Relaxed structures: Pt2Si on Ga2AsP(110)

The contact is strained to fit the semiconductor's face, in one or more orientations, and the learned potential PET-MAD chose the terminations. DFT then relaxed each cell, with the semiconductor's middle held.

A periodic cell with two interfaces (As14Ga30P12Pt28Si14), relaxed in r2SCAN:
98
Lattice="3.9304 5.5612 0 -3.9304 5.5612 0 3.847 -0.0254 42.4309" pbc="T T T"
As 0 4.171 0
Ga -1.965 8.293 0
Ga 1.965 8.293 0
As 0 9.732 0
Ga 0 5.61 1.965
Ga 3.93 5.61 1.965
P -1.965 6.951 1.965
P 1.965 6.951 1.965
Ga 1.965 2.732 3.931
As 0 4.171 3.931
Ga 1.965 8.293 3.931
As 0 9.732 3.931
Ga -0.004 5.615 5.88
Ga 3.926 5.615 5.88
P -1.97 6.961 5.907
P 1.961 6.961 5.907
As -0.008 4.176 7.829
As -0.007 9.737 7.829
Ga 1.957 2.739 7.885
Ga 1.957 8.3 7.885
Ga -0.011 5.629 9.758
Ga 3.919 5.629 9.758
P -1.976 6.958 9.855
P 1.954 6.959 9.856
As -0.014 4.166 11.673
As 3.916 4.166 11.673
Ga 1.951 2.713 11.898
Ga 1.951 8.274 11.898
Ga -0.019 5.616 13.623
Ga 3.912 5.616 13.623
Pt 1.954 1.692 14.2
Pt 1.954 7.254 14.2
Pt 1.939 4.451 14.996
Pt 1.939 10.012 14.996
Si -0.017 2.897 15.052
Si -0.017 8.458 15.052
Si -2.001 5.852 16.916
Si 1.929 5.852 16.916
Pt -0.034 4.413 17.073
Pt 3.897 4.413 17.073
Pt -0.037 7.203 17.095
Pt 3.893 7.203 17.095
Si -0.037 3.044 19.123
Si 3.893 3.044 19.123
Pt 1.928 4.467 19.106
Pt 1.928 10.028 19.106
Pt 1.927 1.648 19.167
Pt 1.927 7.209 19.167
Si 1.927 0.265 21.204
Pt -0.038 4.429 21.204
Pt 3.892 4.429 21.204
Si 1.927 5.827 21.204
Pt -0.038 7.231 21.204
Pt 3.892 7.231 21.204
Pt 1.926 1.645 23.242
Pt 1.926 7.206 23.242
Si -0.04 3.04 23.286
Si 3.89 3.04 23.286
Pt 1.924 4.463 23.304
Pt 1.924 10.025 23.304
Pt -0.048 4.404 25.34
Pt 3.882 4.404 25.34
Pt -0.042 7.194 25.315
Pt 3.889 7.194 25.315
Si 1.921 5.843 25.501
Si 5.852 5.843 25.501
Si 3.852 2.883 27.361
Pt 1.903 4.437 27.42
Si 3.852 8.444 27.361
Pt 1.903 9.998 27.42
Pt 1.874 1.678 28.219
Pt 1.874 7.239 28.219
Ga -0.076 5.599 28.795
Ga 3.855 5.599 28.795
Ga 1.885 2.695 30.524
Ga 1.885 8.256 30.524
As -0.08 4.148 30.747
As 3.85 4.148 30.747
P 1.885 6.938 32.568
P 5.815 6.938 32.568
Ga -0.081 5.607 32.667
Ga 3.85 5.607 32.667
Ga 1.884 2.715 34.542
Ga 1.884 8.276 34.542
As 3.849 4.153 34.597
As 3.849 9.714 34.597
Ga -0.082 5.589 36.549
Ga 3.848 5.589 36.549
P 1.883 6.936 36.523
P 5.814 6.936 36.523
Ga 1.882 2.706 38.5
As 3.847 4.146 38.5
Ga 1.882 8.267 38.5
As 3.847 9.707 38.5
Ga -0.083 5.585 40.466
Ga 3.847 5.585 40.466
P 1.882 6.926 40.466
P 5.812 6.926 40.466

A periodic cell with two interfaces (As14Ga30P12Pt28Si14), relaxed in r2SCAN:
98
Lattice="3.9304 5.5612 0 -3.9304 5.5612 0 3.9129 -0.027 42.4316" pbc="T T T"
As 0 4.171 0
Ga -1.965 8.293 0
Ga 1.965 8.293 0
As 0 9.732 0
Ga 0 5.61 1.965
Ga 3.93 5.61 1.965
P -1.965 6.951 1.965
P 1.965 6.951 1.965
Ga 1.965 2.732 3.931
As 0 4.171 3.931
Ga 1.965 8.293 3.931
As 0 9.732 3.931
Ga -0.004 5.615 5.88
Ga 3.927 5.615 5.88
P -1.969 6.961 5.906
P 1.962 6.961 5.907
As -0.006 4.175 7.829
As -0.006 9.736 7.829
Ga 1.959 2.738 7.885
Ga 1.959 8.299 7.885
Ga -0.009 5.628 9.758
Ga 3.921 5.628 9.758
P -1.974 6.958 9.856
P 1.956 6.958 9.855
As -0.011 4.165 11.673
As 3.919 4.165 11.673
Ga 1.954 2.713 11.898
Ga 1.954 8.274 11.898
Ga -0.013 5.616 13.623
Ga 3.917 5.616 13.623
Pt 1.946 1.692 14.2
Pt 1.946 7.253 14.2
Pt 1.957 4.451 14.996
Pt 1.957 10.012 14.996
Si -0.014 2.897 15.052
Si -0.014 8.458 15.052
Si -1.967 5.852 16.916
Si 1.963 5.852 16.916
Pt -0.003 4.412 17.073
Pt 3.927 4.412 17.073
Pt -0.001 7.203 17.095
Pt 3.929 7.203 17.095
Si -0.001 3.043 19.123
Pt 1.964 4.466 19.106
Si -0.001 8.605 19.123
Pt 1.964 10.027 19.106
Pt 1.964 1.647 19.167
Pt 1.964 7.209 19.167
Si 1.964 0.265 21.204
Pt -0.002 4.428 21.205
Pt 3.929 4.428 21.205
Si 1.964 5.826 21.204
Pt -0.002 7.231 21.204
Pt 3.929 7.231 21.204
Pt 1.962 1.644 23.242
Pt 1.962 7.205 23.242
Si -0.003 3.04 23.287
Si 3.928 3.04 23.287
Pt 1.962 4.463 23.305
Pt 1.962 10.024 23.305
Pt -0.005 4.403 25.341
Pt 3.925 4.403 25.341
Pt -0.004 7.193 25.315
Pt 3.927 7.193 25.315
Si 1.961 5.843 25.501
Si 5.891 5.843 25.501
Si 3.919 2.882 27.362
Pt 1.957 4.436 27.42
Si 3.919 8.443 27.362
Pt 1.957 9.997 27.42
Pt 1.951 1.677 28.22
Pt 1.951 7.238 28.22
Ga -0.01 5.598 28.795
Ga 3.92 5.598 28.795
Ga 1.952 2.694 30.525
Ga 1.952 8.255 30.525
As -0.013 4.147 30.748
As 3.917 4.147 30.748
P 1.951 6.936 32.569
P 5.882 6.936 32.569
Ga -0.014 5.606 32.668
Ga 3.917 5.606 32.668
Ga 1.951 2.714 34.543
Ga 1.951 8.275 34.543
As 3.916 4.152 34.598
As 3.916 9.713 34.597
Ga -0.016 5.588 36.55
Ga 3.915 5.588 36.55
P 1.949 6.935 36.524
P 5.88 6.935 36.524
Ga 1.948 2.705 38.501
As 3.913 4.144 38.501
Ga 1.948 8.266 38.501
As 3.913 9.705 38.501
Ga -0.017 5.583 40.466
Ga 3.913 5.583 40.466
P 1.948 6.924 40.466
P 5.878 6.924 40.466

A periodic cell with two interfaces (As20Ga40P18Pt40Si16), relaxed in r2SCAN:
134
Lattice="0 5.5612 0 -11.7912 0 0 2.5411 -2.3133 38.8487" pbc="T T T"
Ga -9.826 2.732 0
Ga -5.896 2.732 0
Ga -1.965 2.732 0
As -7.861 4.171 0
As -3.93 4.171 0
As 0 4.171 0
Ga -7.861 0.049 1.965
Ga -3.93 0.049 1.965
Ga 0 0.049 1.965
P -9.826 1.39 1.965
P -5.896 1.39 1.965
P -1.965 1.39 1.965
Ga -9.826 2.732 3.931
Ga -5.896 2.732 3.931
Ga -1.965 2.732 3.931
As -7.861 4.171 3.931
As -3.93 4.171 3.931
As 0 4.171 3.931
Ga -0.002 0.014 5.933
Ga -7.886 0.07 5.857
Ga -3.909 0.069 5.859
P -9.853 1.399 5.926
P -5.897 1.379 5.888
P -1.942 1.399 5.928
Ga -5.898 2.78 7.799
As -7.885 4.139 7.765
As -3.912 4.141 7.77
Ga -9.844 2.718 7.925
Ga -1.953 2.719 7.926
As -0.003 4.184 7.975
Ga -7.847 0.074 9.615
Ga -3.95 0.075 9.622
P -5.899 1.435 9.742
P -9.768 1.381 9.926
P -2.031 1.385 9.93
Ga -0.007 0.056 9.984
As -7.128 4.543 11.694
As -4.678 4.551 11.704
Ga -5.899 1.827 12.12
Ga -9.22 1.822 12.248
Ga -2.583 1.833 12.253
As -0.01 4.615 12.283
Pt -7.463 0.413 13.657
Pt -4.336 0.41 13.681
Pt -7.496 3.16 13.668
Pt -4.31 3.156 13.67
Pt -10.415 0.405 13.844
Pt -10.418 3.242 13.83
Pt -1.405 0.407 13.856
Pt -1.391 3.245 13.85
Si -5.903 1.803 15.112
Si -8.91 4.591 15.178
Si -2.9 4.587 15.199
Si -0.009 1.81 15.267
Pt -7.396 0.422 16.495
Pt -4.405 0.424 16.527
Pt -7.395 3.19 16.501
Pt -4.412 3.188 16.514
Pt -10.34 3.209 16.645
Pt -10.336 0.419 16.656
Pt -1.473 0.42 16.683
Pt -1.468 3.207 16.669
Si -5.902 -0.969 17.89
Si -8.849 1.807 17.98
Si -2.958 1.814 18.007
Si -0.01 -0.963 18.074
Pt -7.368 0.413 19.305
Pt -7.368 3.207 19.309
Pt -4.426 3.217 19.337
Pt -10.324 0.422 19.431
Pt -4.435 0.417 19.352
Pt -10.338 3.182 19.431
Pt -1.491 0.434 19.483
Pt -1.49 3.202 19.45
Si -5.889 1.818 20.734
Si -8.856 -0.998 20.777
Si -2.966 -0.95 20.828
Si -0.014 1.811 20.882
Pt -7.353 0.407 22.103
Pt -7.346 3.19 22.107
Pt -10.304 0.393 22.187
Pt -4.435 0.45 22.192
Pt -4.422 3.207 22.165
Pt -1.522 3.223 22.228
Pt -1.512 0.447 22.316
Pt -10.323 3.177 22.282
Si -5.892 -0.967 23.569
Si -0.024 -0.985 23.617
Si -8.796 1.784 23.559
Si -2.973 1.854 23.742
Pt -7.504 0.193 24.923
Pt 1.491 0.308 24.887
Pt -7.133 2.917 24.878
Pt -4.652 0.632 25.032
Pt -4.421 3.372 25.017
Pt -1.568 3.428 25.004
Pt -1.346 0.638 25.212
Ga -9.094 3.978 25.845
Ga -3.088 -0.625 26.498
As -5.619 2.088 26.808
As -0.548 2.351 26.918
Pt -9.808 1.995 27.043
Ga 0.388 -0.004 27.098
Ga -7.684 0.816 27.378
P -3.292 -0.954 28.897
Ga -5.305 3.364 28.938
P -7.305 -0.872 29.044
Ga -9.236 3.266 29.004
Ga -1.382 3.228 29.085
P 0.55 -0.962 29.196
Ga -3.368 0.4 30.905
As -5.321 1.866 30.906
Ga -7.284 0.413 31.021
As -1.41 1.819 31.029
As -9.226 1.878 31.022
Ga 0.592 0.472 31.055
P -3.369 -0.911 32.923
Ga -5.304 3.27 32.918
P -7.263 -0.932 32.976
P 0.575 -0.928 32.976
Ga -9.239 3.31 32.965
Ga -1.41 3.311 32.953
Ga -7.285 0.418 34.918
Ga -3.355 0.418 34.918
Ga 0.576 0.418 34.918
As -9.25 1.858 34.918
As -5.32 1.858 34.918
As -1.389 1.858 34.918
P -7.285 -0.923 36.883
P -3.355 -0.923 36.883
P 0.576 -0.923 36.883
Ga -9.25 3.297 36.883
Ga -5.32 3.297 36.883
Ga -1.389 3.297 36.883

A periodic cell with two interfaces (As20Ga42P20Pt40Si16), relaxed in r2SCAN:
138
Lattice="0 5.5612 0 -11.7912 0 0 -5.3111 0.3728 40.3496" pbc="T T T"
Ga -9.826 2.732 0
Ga -5.896 2.732 0
Ga -1.965 2.732 0
As -7.861 4.171 0
As -3.93 4.171 0
As 0 4.171 0
Ga -11.791 0.049 1.965
Ga -7.861 0.049 1.965
Ga -3.93 0.049 1.965
P -9.826 1.39 1.965
P -5.896 1.39 1.965
P -1.965 1.39 1.965
Ga -9.826 2.732 3.931
Ga -5.896 2.732 3.931
Ga -1.965 2.732 3.931
As -11.791 4.171 3.931
As -7.861 4.171 3.931
As -3.93 4.171 3.931
Ga -7.871 0.072 5.873
P -9.855 1.392 5.889
P -5.888 1.395 5.896
P -1.978 1.398 5.918
Ga -11.817 5.606 5.903
Ga -3.928 5.604 5.896
Ga -9.867 2.762 7.828
Ga -5.9 2.772 7.837
As -7.885 4.177 7.811
Ga -1.975 2.716 7.918
As -11.829 4.198 7.903
As -3.924 4.184 7.877
Ga -7.856 0.123 9.695
P -9.844 1.382 9.757
P -5.913 1.431 9.786
Ga -3.99 5.626 9.84
P -2 1.397 9.938
Ga -11.804 5.611 9.904
As -7.861 4.265 11.62
Ga -9.695 2.705 11.681
Ga -6.014 2.639 11.828
As -4.076 4.159 11.769
Ga -2.03 2.807 11.903
As -11.703 4.104 11.859
P -8.715 2.015 13.794
Ga -4.925 5.171 13.807
Ga -7.83 5.1 13.879
Pt -6.391 1.682 14.101
Ga -11.263 4.889 14.115
P -2.205 2.184 14.209
Pt -9.625 0.699 15.445
Pt -12.668 0.814 15.532
Pt -3.758 0.951 15.477
Pt -9.497 3.465 15.462
Pt -3.668 3.666 15.457
Pt -12.684 3.538 15.597
Pt -6.398 4.054 15.612
Si -5.233 2.267 16.843
Si -11.111 2.2 16.871
Si -8.158 4.988 16.936
Si -2.306 5.029 16.939
Pt -6.652 0.838 18.22
Pt -9.633 0.82 18.295
Pt -3.751 0.869 18.323
Pt -9.638 3.599 18.306
Pt -3.744 3.631 18.343
Pt -12.579 0.84 18.358
Pt -12.584 3.627 18.376
Pt -6.656 3.612 18.352
Si -14.048 2.238 19.744
Si -8.143 2.201 19.695
Si -11.099 5.009 19.74
Si -5.21 5.032 19.733
Pt -9.617 0.829 21.12
Pt -6.672 0.846 21.1
Pt -3.742 0.866 21.148
Pt -9.613 3.609 21.118
Pt -12.583 0.846 21.151
Pt -12.585 3.634 21.159
Pt -6.676 3.614 21.167
Pt -3.735 3.646 21.169
Si -11.095 2.23 22.547
Si -5.189 2.28 22.579
Si -14.072 5.035 22.582
Si -8.129 4.976 22.558
Pt -9.624 0.817 23.928
Pt -6.651 0.817 23.857
Pt -12.581 0.858 23.942
Pt -12.58 3.633 23.936
Pt -9.619 3.61 23.923
Pt -3.715 0.925 24.014
Pt -6.584 3.627 24.116
Pt -3.713 3.689 24.067
Si -8.198 2.196 25.35
Si -14.068 2.267 25.402
Si -11.15 5.026 25.401
Si -5.078 5.144 25.46
Pt -6.03 1.772 26.256
Pt -9.583 0.73 26.745
Pt -9.658 3.531 26.691
Pt -12.631 3.597 26.743
Pt -12.765 0.786 26.755
Pt -4.572 5.555 27.899
Ga -7.019 0.344 28.069
Ga -5.157 3.218 28.1
Ga -11.163 2.121 28.172
Pt -14.667 2.391 28.264
As -13.959 4.895 28.383
Pt -7.539 2.814 28.504
As -9.1 4.77 28.702
Ga -5.232 0.425 30.407
P -11.255 1.704 30.518
P -15.109 1.832 30.497
Ga -13.248 0.366 30.563
P -7.245 1.807 30.578
Ga -9.237 0.533 30.789
As -5.298 4.593 32.438
Ga -15.156 3.133 32.477
Ga -11.234 3.097 32.475
Ga -7.226 3.131 32.522
As -13.179 4.533 32.53
As -9.241 4.495 32.574
Ga -5.306 0.431 34.443
P -15.14 1.773 34.438
Ga -13.175 0.439 34.469
Ga -9.245 0.437 34.482
P -11.21 1.768 34.454
P -7.271 1.768 34.462
Ga -15.137 3.104 36.419
Ga -11.207 3.104 36.419
Ga -7.276 3.104 36.419
As -13.172 4.544 36.419
As -9.242 4.544 36.419
As -5.311 4.544 36.419
Ga -13.172 0.422 38.384
Ga -9.242 0.422 38.384
Ga -5.311 0.422 38.384
P -15.137 1.763 38.384
P -11.207 1.763 38.384
P -7.276 1.763 38.384
